Relaxed point defects in SrCa3Cu4N4 (P-4m2)

Each is one defect in a periodic cell, named by the atoms that it adds and removes. Nearby atoms may have rearranged, and its site needn't be the most stable one. Unless it was free, the lattice is the bulk crystal's, which may come from another functional.

One interstitial Sr atom (Ca24Cu32N32Sr9, charge +2), loosely relaxed in r2SCAN:
97
Lattice="7.3677 7.3677 0 -7.3677 7.3677 0 0 0 13.8485" pbc="T T T"
N -3.683 5.527 1.828
Cu -1.841 5.53 1.844
Cu 1.841 5.53 1.844
N 3.684 5.527 1.829
N 0 5.558 1.849
Cu -1.841 12.89 1.844
N 0 12.861 1.849
Cu 1.841 12.889 1.843
N -3.682 9.207 1.897
Cu -1.841 9.207 1.911
N 0 9.208 1.926
Cu 1.841 9.208 1.911
N 3.682 9.207 1.899
N 0 1.842 1.987
Cu -5.523 9.209 1.973
Cu 5.523 9.208 1.974
Ca -3.729 3.737 3.473
Ca 3.727 3.737 3.473
Ca 0 3.792 3.471
Ca -3.642 7.313 3.475
Ca 3.639 7.314 3.475
Ca 0.001 14.627 3.471
Ca 0.002 7.374 3.554
Ca 0.002 11.044 3.554
Cu -4.991 9.209 4.991
Cu 4.99 9.209 4.989
Cu -5.438 5.534 5.186
Cu -1.932 5.517 5.184
Cu 1.928 5.516 5.185
Cu 5.437 5.534 5.184
N -1.855 7.354 5.246
N 1.854 7.354 5.246
Cu -1.972 9.209 5.205
Cu 1.972 9.208 5.206
N -1.854 11.063 5.245
N 1.852 11.063 5.246
N -1.784 3.648 5.273
N 1.781 3.647 5.274
N -5.586 7.403 5.274
N 5.585 7.402 5.273
Sr -0.003 1.842 5.943
Ca -0.003 7.486 6.941
Ca -0.002 10.934 6.942
Ca -3.681 3.707 6.958
Ca 3.677 3.706 6.958
Ca -0.003 4.271 7
Ca -3.69 7.344 6.959
Ca 3.687 7.346 6.958
Ca -0.002 14.151 7.004
N 0 1.841 8.435
Cu -1.832 1.844 8.597
Cu 1.832 1.844 8.597
N -3.696 9.21 8.593
Cu -1.854 9.209 8.647
N 0 9.21 8.616
Cu 1.853 9.21 8.646
N 3.695 9.211 8.592
N -3.685 5.526 8.651
N 3.683 5.526 8.65
N -0.001 5.709 8.736
N -0.001 12.712 8.737
Cu -1.858 5.627 8.765
Cu 1.856 5.627 8.764
Cu -1.858 12.791 8.765
Cu 1.856 12.791 8.764
Ca -0.001 3.689 10.296
Ca -3.702 7.392 10.32
Ca 3.698 7.392 10.319
Ca -3.701 11.026 10.32
Ca 3.697 11.027 10.32
Ca -0.001 14.73 10.297
Ca 0 7.448 10.372
Ca 0.001 10.97 10.371
Cu -1.838 1.841 11.931
Cu 1.834 1.841 11.931
N -1.822 3.682 11.931
N 1.819 3.682 11.929
Cu -1.844 5.529 11.933
Cu 1.843 5.529 11.933
N -5.547 7.368 11.93
N 5.543 7.368 11.932
Cu -1.843 12.889 11.934
Cu 1.842 12.889 11.934
N -1.868 7.37 11.968
N 1.867 7.37 11.966
Cu -1.859 9.208 11.966
Cu 1.855 9.208 11.969
N -1.866 11.047 11.968
N 1.864 11.047 11.967
Sr 0.004 0.025 13.818
Sr 0.002 3.658 13.819
Sr 3.656 3.671 13.819
Sr -3.713 7.379 13.816
Sr 0.005 7.391 13.839
Sr 3.694 7.381 13.818
Sr 0.005 11.026 13.839
Sr 3.696 11.037 13.818

One interstitial Sr atom (Ca24Cu32N32Sr9, charge +1, atomic moments summing to 0.4 μB), loosely relaxed in r2SCAN:
97
Lattice="7.3677 7.3677 0 -7.3677 7.3677 0 0 0 13.8485" pbc="T T T"
N -3.685 5.527 1.823
Cu -1.843 5.53 1.837
Cu 1.84 5.53 1.839
N 3.682 5.526 1.823
N -0.002 5.558 1.84
Cu -1.843 12.889 1.837
N -0.002 12.858 1.84
Cu 1.839 12.888 1.838
N -3.684 9.208 1.88
Cu -1.842 9.209 1.907
N -0.001 9.21 1.926
Cu 1.841 9.209 1.905
N 3.682 9.208 1.883
N -0.001 1.843 1.985
Cu 1.842 1.841 1.953
Cu 5.523 9.21 1.957
Ca -3.726 3.734 3.491
Ca 3.719 3.732 3.491
Ca -0.002 3.801 3.482
Ca -3.649 7.318 3.493
Ca 3.642 7.317 3.492
Ca -0.002 14.616 3.48
Ca -0.003 7.372 3.569
Ca -0.003 11.046 3.569
Cu -4.925 9.208 5.039
Cu 4.924 9.207 5.03
Cu -5.455 5.53 5.184
Cu -1.915 5.518 5.192
Cu 1.913 5.518 5.184
Cu 5.453 5.53 5.193
N -1.844 7.355 5.247
N 1.839 7.355 5.245
Cu -2.014 9.208 5.209
Cu 2.01 9.208 5.214
N -1.842 11.061 5.247
N 1.837 11.061 5.244
N -1.766 3.65 5.276
N 1.765 3.65 5.271
N -5.605 7.398 5.27
N 5.603 7.398 5.275
Sr -0.001 1.842 5.912
Ca -3.68 3.705 6.94
Ca 3.682 3.703 6.94
Ca -3.688 7.348 6.94
Ca 3.688 7.346 6.941
Ca -0.002 7.478 6.923
Ca -0.002 10.942 6.924
Ca 0.004 4.279 6.981
Ca 0.004 14.141 6.982
N 0.001 1.844 8.43
Cu -1.831 1.844 8.595
Cu 1.832 1.844 8.592
N -3.694 9.21 8.609
N 0.001 9.21 8.61
Cu 1.854 9.21 8.646
N 3.697 9.211 8.608
N -3.683 5.527 8.655
N 3.685 5.525 8.655
N 0.002 5.705 8.745
Cu -1.852 9.209 8.651
N 0.002 12.718 8.746
Cu -1.855 5.627 8.767
Cu 1.858 5.624 8.771
Cu -1.855 12.792 8.767
Cu 1.858 12.795 8.771
Ca -0.001 0.001 10.289
Ca -0.001 3.685 10.289
Ca -3.702 7.389 10.318
Ca 3.701 7.389 10.318
Ca -3.701 11.03 10.318
Ca 3.701 11.031 10.318
Ca 0.001 7.449 10.366
Ca 0 10.97 10.365
Cu -1.832 1.841 11.933
Cu 1.828 1.841 11.933
N -1.82 3.682 11.932
N 1.817 3.682 11.932
Cu -1.844 5.529 11.934
Cu 1.842 5.529 11.936
N -5.549 7.368 11.933
N 5.545 7.368 11.932
Cu -1.843 12.889 11.935
Cu 1.841 12.889 11.936
N -1.868 7.37 11.966
N 1.867 7.37 11.967
Cu -1.856 9.208 11.963
Cu 1.853 9.209 11.968
N -1.865 11.047 11.967
N 1.864 11.047 11.967
Sr -0.003 0.015 13.828
Sr -3.67 3.671 13.821
Sr -0.001 3.668 13.828
Sr 3.659 3.67 13.821
Sr -3.706 7.38 13.819
Sr -0.004 7.387 13.843
Sr 3.699 7.379 13.821
Sr -0.001 11.031 13.843

One interstitial Ca atom (Ca25Cu32N32Sr8, charge +2), loosely relaxed in r2SCAN:
97
Lattice="7.3677 7.3677 0 -7.3677 7.3677 0 0 0 13.8485" pbc="T T T"
Sr 0.001 7.383 0.001
Sr 0.004 11.035 0.001
Cu -5.521 5.523 1.866
N -3.677 5.527 1.853
Cu -1.835 5.528 1.867
Cu 1.847 5.53 1.867
N 3.691 5.527 1.853
N 0.007 5.56 1.868
N -3.679 9.209 1.908
Cu -1.84 9.21 1.92
N 0.001 9.21 1.93
Cu 1.841 9.209 1.915
N 3.683 9.209 1.91
Cu -1.835 12.891 1.867
N 0.006 12.86 1.868
Cu -1.843 1.842 1.974
N 0.003 1.843 1.979
Cu -5.521 9.209 1.971
Ca -3.715 3.733 3.497
Ca 3.731 3.734 3.498
Ca 0.012 3.778 3.484
Ca -3.638 7.317 3.498
Ca 3.654 7.319 3.499
Ca 0.011 14.643 3.483
Ca 0.009 7.376 3.563
Ca 0.01 11.043 3.563
Cu -5.016 9.209 5.029
Cu 5.035 9.21 5.03
Cu -1.876 5.502 5.208
Cu 1.895 5.5 5.211
Cu 5.492 5.549 5.207
Cu -5.473 5.55 5.212
Cu -1.942 9.209 5.228
Cu 1.959 9.209 5.224
N -1.729 3.624 5.3
N 1.75 3.622 5.302
N -1.851 7.346 5.254
N 1.866 7.345 5.256
N -5.62 7.428 5.302
N 5.637 7.427 5.299
N -1.846 11.072 5.254
N 1.865 11.073 5.255
Ca 0.008 1.844 5.91
Ca -3.667 3.708 6.961
Ca 3.684 3.705 6.961
Ca 0.008 4.185 7.035
Ca -3.686 7.347 6.962
Ca 3.701 7.345 6.962
Ca 0.005 7.457 6.953
Ca 0.006 10.965 6.954
Ca 0.007 14.237 7.034
N 0.006 1.845 8.28
Cu -1.819 1.844 8.56
Cu 1.831 1.843 8.561
N -3.693 9.211 8.597
Cu -1.849 9.21 8.649
N 0.005 9.211 8.62
Cu 1.859 9.21 8.645
N 3.705 9.212 8.594
N -3.675 5.528 8.651
N 3.692 5.526 8.651
N 0.009 5.688 8.748
N 0.009 12.737 8.747
Cu -1.847 5.619 8.767
Cu 1.865 5.616 8.767
Cu -1.847 12.803 8.768
Cu 1.865 12.806 8.766
Ca -3.658 3.662 10.323
Ca 0.002 3.686 10.302
Ca -7.365 7.368 10.304
Ca -3.693 7.39 10.322
Ca 3.71 7.392 10.322
Ca -3.692 11.031 10.323
Ca 0.007 7.443 10.373
Ca 0.006 10.978 10.372
Cu -1.82 1.841 11.94
Cu 1.833 1.842 11.934
N -1.811 3.681 11.933
N 1.821 3.681 11.93
Cu -1.839 5.529 11.936
Cu 1.843 5.529 11.935
N -5.543 7.37 11.932
N 5.554 7.369 11.934
Cu -1.839 12.889 11.936
Cu 1.842 12.889 11.935
N -1.861 7.37 11.972
N 1.875 7.37 11.973
Cu -1.851 9.209 11.975
Cu 1.866 9.209 11.976
N -1.858 11.048 11.973
N 1.871 11.048 11.972
Sr 0.001 0.005 13.832
Sr -3.655 3.677 13.83
Sr 0.004 3.68 13.833
Sr 3.669 3.677 13.83
Sr -3.694 7.374 13.83
Sr 3.714 7.376 13.83

One interstitial Ca atom (Ca25Cu32N32Sr8, charge +1, atomic moments summing to 0.3 μB), relaxed in r2SCAN:
97
Lattice="7.3677 7.3677 0 -7.3677 7.3677 0 0 0 13.8485" pbc="T T T"
Sr 0 7.379 0.009
Sr 0.002 11.04 0.008
N -3.68 5.527 1.85
Cu -1.838 5.531 1.859
Cu 1.845 5.532 1.86
N 3.688 5.526 1.85
N 0.004 5.562 1.858
N -3.681 9.208 1.898
Cu -1.84 9.209 1.916
N 0.002 9.21 1.932
Cu 1.843 9.209 1.915
N 3.684 9.208 1.901
Cu -1.838 12.887 1.859
N 0.004 12.856 1.858
Cu 1.845 12.888 1.86
Cu -1.841 1.842 1.964
N 0.002 1.844 1.986
Cu -5.522 9.21 1.96
Ca -3.711 3.73 3.518
Ca 3.72 3.729 3.518
Ca 0.004 3.793 3.495
Ca -3.649 7.322 3.518
Ca 3.658 7.321 3.518
Ca 0.005 14.626 3.495
Ca 0.004 7.376 3.58
Ca 0.004 11.043 3.581
Cu -4.984 9.209 5.065
Cu 4.992 9.209 5.059
Cu -5.491 5.547 5.211
Cu -1.862 5.506 5.215
Cu 1.877 5.504 5.211
Cu 5.506 5.545 5.215
Cu -1.987 9.209 5.219
Cu 1.998 9.209 5.226
N -1.715 3.628 5.304
N 1.729 3.628 5.299
N -1.841 7.349 5.254
N 1.854 7.348 5.252
N -5.641 7.424 5.298
N 5.655 7.423 5.304
N -1.839 11.069 5.254
N 1.852 11.07 5.252
Ca 0.003 1.843 5.885
Ca -3.665 3.707 6.943
Ca 3.685 3.703 6.942
Ca -3.684 7.349 6.943
Ca 3.703 7.345 6.943
Ca 0.008 7.458 6.935
Ca 0.008 10.964 6.935
Ca 0.013 4.191 7.023
Ca 0.013 14.232 7.023
N 0.008 1.846 8.276
Cu -1.818 1.844 8.557
Cu 1.833 1.843 8.558
N -3.692 9.211 8.608
N 0.008 9.212 8.619
Cu 1.86 9.21 8.643
N 3.707 9.212 8.605
N -3.669 5.529 8.654
N 3.699 5.525 8.654
Cu -1.846 9.21 8.65
Cu -1.84 5.622 8.765
Cu 1.871 5.611 8.767
N 0.016 5.682 8.757
N 0.016 12.745 8.757
Cu -1.84 12.8 8.765
Cu 1.871 12.811 8.767
Ca -3.657 3.662 10.318
Ca 0.006 3.684 10.293
Ca -7.361 7.37 10.294
Ca -3.694 7.391 10.319
Ca 3.711 7.391 10.318
Ca -3.693 11.03 10.318
Ca 0.01 7.442 10.365
Ca 0.01 10.98 10.365
Cu -1.819 1.842 11.939
Cu 1.827 1.842 11.937
N -1.807 3.681 11.93
N 1.819 3.681 11.93
Cu -1.835 5.529 11.938
Cu 1.843 5.529 11.937
N -5.546 7.37 11.932
N 5.558 7.37 11.93
Cu -1.835 12.89 11.938
Cu 1.843 12.89 11.938
N -1.859 7.371 11.972
N 1.874 7.371 11.974
Cu -1.852 9.209 11.977
Cu 1.863 9.209 11.983
N -1.856 11.048 11.972
N 1.872 11.048 11.974
Sr 0 0.006 13.84
Sr -3.657 3.68 13.836
Sr 0.001 3.678 13.84
Sr 3.67 3.678 13.835
Sr -3.696 7.373 13.835
Sr 3.713 7.372 13.837

One interstitial Cu atom (Ca24Cu33N32Sr8, charge +1), relaxed in r2SCAN:
97
Lattice="7.3677 7.3677 0 -7.3677 7.3677 0 0 0 13.8485" pbc="T T T"
Cu -5.413 9.265 1.616
N -3.595 9.203 1.841
Cu -1.768 9.227 1.806
Cu -1.901 12.736 1.761
N -0.048 12.74 1.807
N -3.708 5.503 1.886
Cu -1.86 5.499 1.88
N -0.022 5.509 1.895
Cu 1.818 5.481 1.857
N 3.651 5.497 1.904
N 0.079 9.156 1.879
Cu 1.917 9.185 1.885
N 3.779 9.19 1.919
Cu 1.809 12.836 1.879
Cu -1.75 1.812 1.985
N 0.138 1.766 2.095
Ca 6.899 6.93 3.513
Ca -3.615 7.348 3.494
Ca -0.012 7.364 3.55
Ca -0.002 10.962 3.533
Ca -3.68 3.687 3.56
Ca -0.005 3.775 3.628
Ca 3.577 7.348 3.575
Ca -3.71 11.02 3.574
Cu 1.221 1.236 3.661
N -5.574 7.504 5.144
Cu -1.856 5.528 5.241
Cu -5.572 5.617 5.188
N -1.866 7.366 5.237
N 1.771 7.447 5.239
Cu 5.495 9.199 5.228
Cu 1.815 9.285 5.244
N -1.831 11.042 5.24
N 1.838 11.146 5.233
N -1.842 3.682 5.253
N 1.858 3.774 5.32
Cu 1.834 5.602 5.348
N 5.376 7.343 5.289
Cu -1.854 9.207 5.267
Cu 5.421 5.494 5.361
Cu 1.9 1.964 5.692
Ca -3.695 3.704 6.924
Ca -3.677 7.36 6.919
Ca -0.029 7.397 6.936
Ca 7.301 7.396 6.909
Ca 0.005 11.08 6.923
Ca -0.052 3.742 6.965
Ca 3.724 3.74 6.985
Ca 3.619 7.413 6.959
Cu 1.842 1.844 8.465
Cu -1.845 1.849 8.592
N -0.002 1.859 8.608
N -3.689 5.543 8.591
Cu -1.848 5.547 8.63
Cu -5.53 5.556 8.593
N -0.007 5.551 8.627
Cu 1.836 5.551 8.617
N 3.68 5.556 8.644
Cu 5.523 5.56 8.607
N -3.683 9.214 8.616
Cu -1.84 9.21 8.583
N 0.001 9.235 8.597
Cu 1.841 9.227 8.622
N 3.682 9.239 8.615
N -0.002 12.927 8.588
Ca 0.02 0.023 10.292
Ca -3.673 3.7 10.29
Ca 0.004 3.688 10.297
Ca 3.679 3.686 10.287
Ca -3.689 7.384 10.287
Ca 0.01 7.386 10.295
Ca 3.698 7.387 10.308
Ca 0.003 11.072 10.271
N -1.836 3.684 11.95
N 1.832 3.687 11.924
Cu -5.526 5.527 11.945
Cu -1.838 5.526 11.939
N -1.833 7.369 11.925
Cu -1.838 9.21 11.93
Cu 1.846 9.212 11.938
N -1.839 11.054 11.896
N 1.855 11.054 11.912
Cu -1.833 12.897 11.943
Cu -1.825 1.843 11.964
Cu 1.845 1.844 12.02
Cu 1.841 5.53 11.955
N -5.512 7.37 11.951
N 1.864 7.372 11.95
N 5.546 7.372 11.955
Sr -0.006 3.661 13.844
Sr -3.644 7.322 13.803
Sr 0.017 7.344 13.824
Sr 3.702 7.361 13.844
Sr 0.028 10.975 13.779
Sr 3.686 11.036 13.831
Sr -3.664 11.063 13.77
Sr 0.021 14.69 13.845

N in place of one Sr atom (Ca24Cu32N33Sr7, charge -1), loosely relaxed in r2SCAN:
96
Lattice="7.3677 7.3677 0 -7.3677 7.3677 0 0 0 13.8485" pbc="T T T"
Sr 0 3.524 0.032
Sr -3.701 3.72 0.042
Sr -3.892 7.369 0.01
Sr 0.032 7.359 0.007
Sr -3.685 11.031 0.02
Sr 3.849 7.403 0.076
Sr 0.07 11.094 0.089
N -3.675 5.537 1.927
Cu -1.831 5.532 1.871
N 0.016 5.528 1.869
Cu 1.861 5.518 1.869
N 3.707 5.525 1.904
N -3.685 9.212 1.912
Cu -1.84 9.202 1.882
N 0.009 9.161 1.91
Cu 1.852 9.197 1.912
N 3.695 9.214 1.934
Cu -1.799 12.846 1.926
Cu -1.815 1.86 1.963
Cu 1.827 1.854 1.964
Cu 1.835 12.878 1.957
N 0.004 1.943 2.089
N 0.02 12.751 2.089
Ca -3.669 7.372 3.547
Ca 0.002 14.719 3.469
Ca -3.675 3.689 3.562
Ca 0.01 3.749 3.593
Ca 0.005 7.347 3.553
Ca 3.69 7.355 3.559
Ca 0.003 10.971 3.611
Ca -3.669 11.052 3.557
Cu -1.839 1.841 5.218
Cu -5.522 5.524 5.223
N -5.527 7.366 5.212
N 1.853 7.364 5.249
N 5.53 7.365 5.23
Cu -5.523 9.209 5.212
Cu -1.841 12.889 5.238
N -1.835 3.686 5.264
N 1.856 3.686 5.268
Cu -1.841 5.527 5.275
Cu 1.847 5.525 5.267
N -1.837 7.366 5.251
Cu -1.844 9.205 5.28
Cu 1.849 9.204 5.264
N -1.843 11.045 5.288
N 1.856 11.044 5.272
Ca -0.002 0.004 6.892
Ca -3.673 3.683 6.91
Ca 0.006 3.671 6.928
Ca 3.685 3.686 6.92
Ca -3.698 7.373 6.898
Ca 0.005 7.364 6.917
Ca 3.707 7.373 6.899
Ca 0.005 11.048 6.924
N 0.004 1.841 8.628
Cu 1.846 1.845 8.61
Cu -1.837 1.852 8.619
N -3.678 5.536 8.561
Cu -1.836 5.526 8.563
N 0.007 5.531 8.62
Cu 1.847 5.527 8.581
N 3.69 5.528 8.598
N -3.677 9.216 8.578
Cu -1.837 9.205 8.562
N 0.006 9.189 8.601
Cu 1.845 9.211 8.569
N 3.685 9.229 8.582
Cu -1.835 12.891 8.614
N 0.005 12.868 8.599
Cu 1.846 12.887 8.57
Ca 3.628 7.387 10.202
Ca 0.013 3.722 10.304
Ca -3.732 3.755 10.275
Ca -7.295 7.321 10.272
Ca -3.608 7.374 10.25
Ca 0.036 7.366 10.311
Ca -3.694 11.03 10.285
Ca 0.026 10.989 10.29
N 5.514 7.736 11.572
N -5.423 7.358 11.722
Cu -2.007 2.105 11.854
N -1.787 7.379 11.946
Cu -5.519 9.182 11.889
N -1.884 10.926 11.878
Cu 1.828 12.902 11.924
N 1.826 3.667 11.961
N -1.847 3.833 11.981
Cu 1.886 5.511 11.986
Cu -1.893 5.607 12.024
N 1.949 7.348 11.955
Cu -1.866 9.153 12.038
Cu 1.915 9.196 11.984
N 1.829 11.04 11.962
Cu -1.564 12.626 12.117
N 5.865 6.968 12.546

N in place of one Sr atom (Ca24Cu32N33Sr7, charge -3), loosely relaxed in r2SCAN:
96
Lattice="7.3677 7.3677 0 -7.3677 7.3677 0 0 0 13.8485" pbc="T T T"
Sr 0.01 3.401 0.027
Sr -3.667 3.666 0.001
Cu -1.824 9.197 1.847
Cu -1.803 1.812 1.877
N -3.665 5.532 1.941
Cu -1.82 5.522 1.88
N 0.027 5.532 1.9
Cu 1.873 5.509 1.878
N 3.72 5.472 1.931
N -3.668 9.187 1.884
N 0.02 9.179 1.855
Cu 1.869 9.174 1.878
Cu -5.523 9.201 2.001
Cu -1.795 12.833 1.968
Cu 1.848 12.88 1.973
N 0.028 12.756 2.099
N 3.677 9.172 2.168
N 0.041 1.933 2.258
Ca -3.653 7.357 3.541
Ca 0.024 7.353 3.535
Ca 0.012 14.694 3.51
Ca -3.661 3.688 3.578
Ca 0.016 3.772 3.618
Ca 3.704 7.302 3.577
Ca -3.662 11.019 3.552
Ca 0.032 10.955 3.581
N -5.502 7.347 5.241
N -1.82 7.35 5.24
Cu -5.504 9.191 5.218
Cu -1.816 12.867 5.238
Cu 1.856 12.873 5.234
Cu -1.82 1.822 5.254
N -1.828 3.671 5.289
N 1.874 3.669 5.287
Cu -1.832 5.513 5.278
Cu 1.862 5.508 5.282
N 1.852 7.346 5.266
N 5.554 7.342 5.263
Cu -1.826 9.187 5.26
Cu 1.856 9.187 5.282
N -1.82 11.024 5.265
N 1.856 11.028 5.286
Ca 0.021 3.642 6.933
Ca -3.681 7.348 6.904
Ca 3.725 7.345 6.91
Ca 0.012 7.351 6.921
Ca -3.656 11.021 6.92
Ca 0.015 11.045 6.938
Ca 3.7 11.032 6.922
Ca 0.026 14.707 6.921
N 0.022 1.809 8.582
Cu -5.504 5.507 8.61
N -3.659 5.503 8.557
Cu -1.818 5.508 8.568
N 0.023 5.514 8.583
Cu 1.861 5.505 8.565
N 3.699 5.489 8.556
Cu -5.503 9.183 8.604
N -3.66 9.187 8.577
Cu -1.823 9.191 8.579
N 0.013 9.182 8.609
Cu 1.851 9.2 8.566
N 3.692 9.197 8.559
Cu 5.542 9.191 8.594
Cu -1.823 12.865 8.63
N 0.022 12.867 8.601
Ca 3.594 7.35 10.225
Ca 0.067 3.661 10.275
Ca -3.582 7.333 10.259
Ca 0.012 7.341 10.314
Ca -7.33 7.352 10.337
Ca -3.651 11.026 10.298
Ca 0.009 11.016 10.31
Ca 3.679 11.027 10.274
N 5.423 7.324 11.571
N -1.798 3.691 11.673
N -5.375 7.336 11.718
Cu -1.835 12.886 11.831
N 1.889 3.645 11.929
Cu -5.512 5.517 11.872
N 1.841 7.338 11.927
Cu -5.465 9.159 11.88
N 1.826 11.029 11.919
Cu -1.811 5.498 11.968
Cu 1.864 5.493 11.971
N -1.821 7.347 11.974
Cu -1.833 9.189 12.005
Cu 1.847 9.183 11.973
Cu 5.554 9.17 11.964
N -1.813 11.033 11.966
N -1.967 1.97 13.845
Sr -3.858 7.328 13.833
Sr 0.034 7.328 13.84
Sr 3.977 7.347 13.799
Sr -3.676 11.048 13.846
Sr 0.031 11.227 13.844

N in place of one Sr atom (Ca24Cu32N33Sr7, charge -2, atomic moments summing to 0.7 μB), loosely relaxed in r2SCAN:
96
Lattice="7.3677 7.3677 0 -7.3677 7.3677 0 0 0 13.8485" pbc="T T T"
Sr 0.019 3.511 0.022
Sr -3.7 3.72 0.025
Sr 0.038 7.351 0
Sr 3.874 7.41 0.019
Sr -3.696 11.024 0.002
Sr 0.05 11.154 0.054
N -3.678 5.54 1.928
Cu -1.832 5.526 1.883
N 0.015 5.532 1.878
Cu 1.862 5.524 1.878
N 3.705 5.527 1.909
N -3.682 9.205 1.918
Cu -1.836 9.205 1.884
N 0.012 9.179 1.897
Cu 1.857 9.211 1.904
N 3.701 9.226 1.938
Cu 1.831 1.845 1.971
Cu -1.812 1.871 1.972
Cu -1.806 12.845 1.951
Cu 1.833 12.879 1.973
N 0.01 1.945 2.108
N 0.016 12.753 2.107
Ca 0.009 7.358 3.545
Ca 0.001 14.72 3.478
Ca -3.672 3.694 3.567
Ca 0.015 3.752 3.598
Ca -3.665 7.369 3.555
Ca 3.693 7.362 3.556
Ca 0.006 10.967 3.614
Ca -3.67 11.051 3.558
Cu -1.832 1.843 5.227
Cu -5.524 5.524 5.226
N -5.531 7.366 5.224
N -1.828 7.366 5.247
N 5.538 7.366 5.241
Cu -5.524 9.209 5.221
Cu -1.835 12.89 5.236
N -1.829 3.688 5.271
N 1.854 3.687 5.273
Cu -1.834 5.528 5.27
Cu 1.85 5.526 5.263
N 1.849 7.365 5.252
Cu -1.837 9.205 5.275
Cu 1.851 9.204 5.263
N -1.838 11.045 5.286
N 1.855 11.045 5.276
Ca -3.67 3.685 6.913
Ca 0.009 3.662 6.938
Ca -7.362 7.37 6.919
Ca -3.698 7.372 6.898
Ca 0.008 7.361 6.922
Ca 3.712 7.37 6.9
Ca -3.681 11.05 6.917
Ca 0.01 11.058 6.93
N 0.005 1.836 8.621
Cu -1.838 1.856 8.618
N -3.676 5.532 8.559
Cu -1.834 5.524 8.562
N 0.007 5.526 8.609
Cu 1.847 5.523 8.58
N 3.689 5.519 8.58
Cu -5.521 9.212 8.61
N -3.674 9.214 8.568
Cu -1.834 9.21 8.559
N 0.007 9.193 8.592
Cu 1.845 9.21 8.565
N 3.683 9.229 8.572
Cu -1.836 12.89 8.613
N 0.004 12.872 8.599
Cu 1.845 12.889 8.591
Ca 3.609 7.382 10.222
Ca 0.007 3.713 10.319
Ca -3.724 3.75 10.29
Ca -7.315 7.32 10.336
Ca -3.591 7.373 10.253
Ca 0.029 7.362 10.314
Ca -3.695 11.028 10.289
Ca 0.022 10.995 10.302
N 5.467 7.747 11.514
N -5.382 7.371 11.718
Cu -2.014 2.105 11.859
Cu -5.527 5.547 11.91
Cu -5.517 9.188 11.883
N -1.886 10.874 11.861
N 1.822 3.674 11.965
N -1.804 3.838 11.997
Cu 1.877 5.517 11.982
Cu -1.892 5.597 12.038
N -1.784 7.356 11.957
N 1.903 7.357 11.951
Cu -1.83 9.121 12.03
Cu 1.896 9.207 11.984
N 1.824 11.055 11.973
Cu -1.651 12.602 12.067
N 5.845 6.932 12.507
Sr -3.886 7.373 13.839

N in place of one Ca atom (Ca23Cu32N33Sr8, charge +1), loosely relaxed in r2SCAN:
96
Lattice="7.3677 7.3677 0 -7.3677 7.3677 0 0 0 13.8485" pbc="T T T"
Sr -3.692 3.715 0.006
Sr 0.001 7.368 0.012
Sr -3.692 11.022 0.005
N -0.004 5.409 1.898
Cu 1.84 5.411 1.91
N -3.711 5.543 1.915
Cu -1.846 5.502 1.915
N 3.693 5.518 1.897
Cu 5.516 5.53 1.919
N -3.709 9.186 1.913
Cu -1.845 9.23 1.915
N 3.695 9.211 1.896
Cu 5.518 9.204 1.925
N -0.003 9.323 1.9
Cu 1.842 9.317 1.914
Cu -5.52 5.814 1.981
Cu -5.518 8.913 1.984
N -0.004 1.209 2.139
N -0.008 13.523 2.129
N 6.782 7.367 2.386
Ca -0.009 3.53 3.612
Ca -3.687 3.695 3.574
Ca -3.614 7.365 3.641
Ca 0.026 7.365 3.559
Ca 3.775 7.365 3.599
Ca -3.685 11.032 3.573
Ca -0.008 11.203 3.615
N -1.816 3.668 5.212
N 1.812 3.664 5.202
Cu -1.81 5.513 5.223
Cu 1.84 5.516 5.184
Cu -5.481 5.563 5.195
N 1.836 7.366 5.204
Cu -5.48 9.169 5.193
Cu -1.809 9.215 5.223
Cu 1.841 9.217 5.185
N -1.816 11.06 5.21
N 1.811 11.069 5.203
Cu 5.494 5.548 5.279
N -1.762 7.364 5.261
Cu 5.494 9.18 5.274
N -5.316 7.366 5.372
N 5.379 7.364 5.436
Ca -7.341 7.365 6.774
Ca 0.01 3.682 6.918
Ca 3.679 3.68 6.915
Ca 0.027 7.365 6.927
Ca 0.01 11.051 6.919
Ca 3.678 11.051 6.917
Ca -3.589 7.366 6.971
Ca 3.603 7.365 6.964
Cu -1.841 1.843 8.588
N 0.006 1.83 8.562
Cu -5.518 5.519 8.615
N -3.672 5.512 8.622
Cu -1.831 5.509 8.641
N 0.006 5.522 8.618
Cu 1.843 5.513 8.649
N 3.682 5.511 8.631
Cu -5.518 9.214 8.616
N -3.673 9.221 8.622
Cu -1.832 9.223 8.641
N 0.005 9.211 8.619
Cu 1.842 9.219 8.649
N 3.682 9.22 8.631
Cu -1.84 12.889 8.588
N 0.006 12.902 8.561
Ca -0.001 14.732 10.19
Ca -3.673 3.683 10.298
Ca 0.004 3.667 10.279
Ca -3.664 7.366 10.28
Ca 0.01 7.366 10.3
Ca 3.673 7.364 10.287
Ca -3.673 11.051 10.299
Ca 0.003 11.067 10.28
Cu 1.843 1.842 11.941
Cu -5.525 5.524 11.941
N -5.512 7.367 11.885
N 5.509 7.366 11.899
Cu -1.841 1.841 11.965
N -1.819 3.681 11.986
N 1.838 3.68 11.982
Cu -1.831 5.523 11.966
Cu 1.839 5.523 11.966
N -1.827 7.366 11.955
N 1.837 7.367 11.981
Cu -1.832 9.209 11.966
Cu 1.84 9.211 11.967
N -1.82 11.052 11.987
N 1.839 11.054 11.982
Cu -1.842 12.892 11.966
Sr -7.348 7.365 13.604
Sr 0.004 3.638 13.821
Sr -3.646 7.359 13.826
Sr 3.66 7.361 13.847
Sr 0.003 11.1 13.822
